Relaxed structures from a DFT study of the gas-phase reaction HfCp2Cl2 + HOSiH2OSiH2OH → Hf(OSiH2OSiH2OH)Cp2Cl + HCl; second reactant: a molecular model of a pair of neighbouring silanols, surface modeled: silica

They can include metastable forms and fragments. Learned potentials proposed many of the starting structures.

The reactants' complex (10 C, 2 Cl, 16 H, 1 Hf, 3 O and 2 Si atoms, singlet), relaxed in ωB97X-D3(BJ):
34
pbc="F F F"
Hf 0.092 -0.159 -1.289
C 1.144 1.019 -3.241
H 1.86 1.81 -3.024
C 1.447 -0.365 -3.376
H 2.438 -0.811 -3.292
C 0.238 -1.057 -3.605
H 0.134 -2.129 -3.762
C -0.822 -0.106 -3.589
H -1.881 -0.317 -3.741
C -0.249 1.177 -3.397
H -0.797 2.114 -3.326
C -1.429 -2.111 -1.202
H -2.012 -2.367 -2.086
C -1.839 -1.254 -0.156
H -2.779 -0.706 -0.103
C -0.796 -1.202 0.808
H -0.797 -0.612 1.724
C 0.25 -2.041 0.364
H 1.191 -2.205 0.885
C -0.121 -2.584 -0.892
H 0.474 -3.275 -1.49
Cl -1 1.847 -0.465
Cl 2.286 0.262 -0.337
O 1.653 -0.273 2.788
H 1.946 0.001 1.905
Si 1.69 0.84 3.991
H 3.013 1.505 4.061
H 1.382 0.089 5.23
O 0.587 2.028 3.777
Si -1.03 2.278 3.796
H -1.592 1.818 5.086
H -1.227 3.734 3.595
O -1.812 1.41 2.645
H -1.641 1.643 1.719
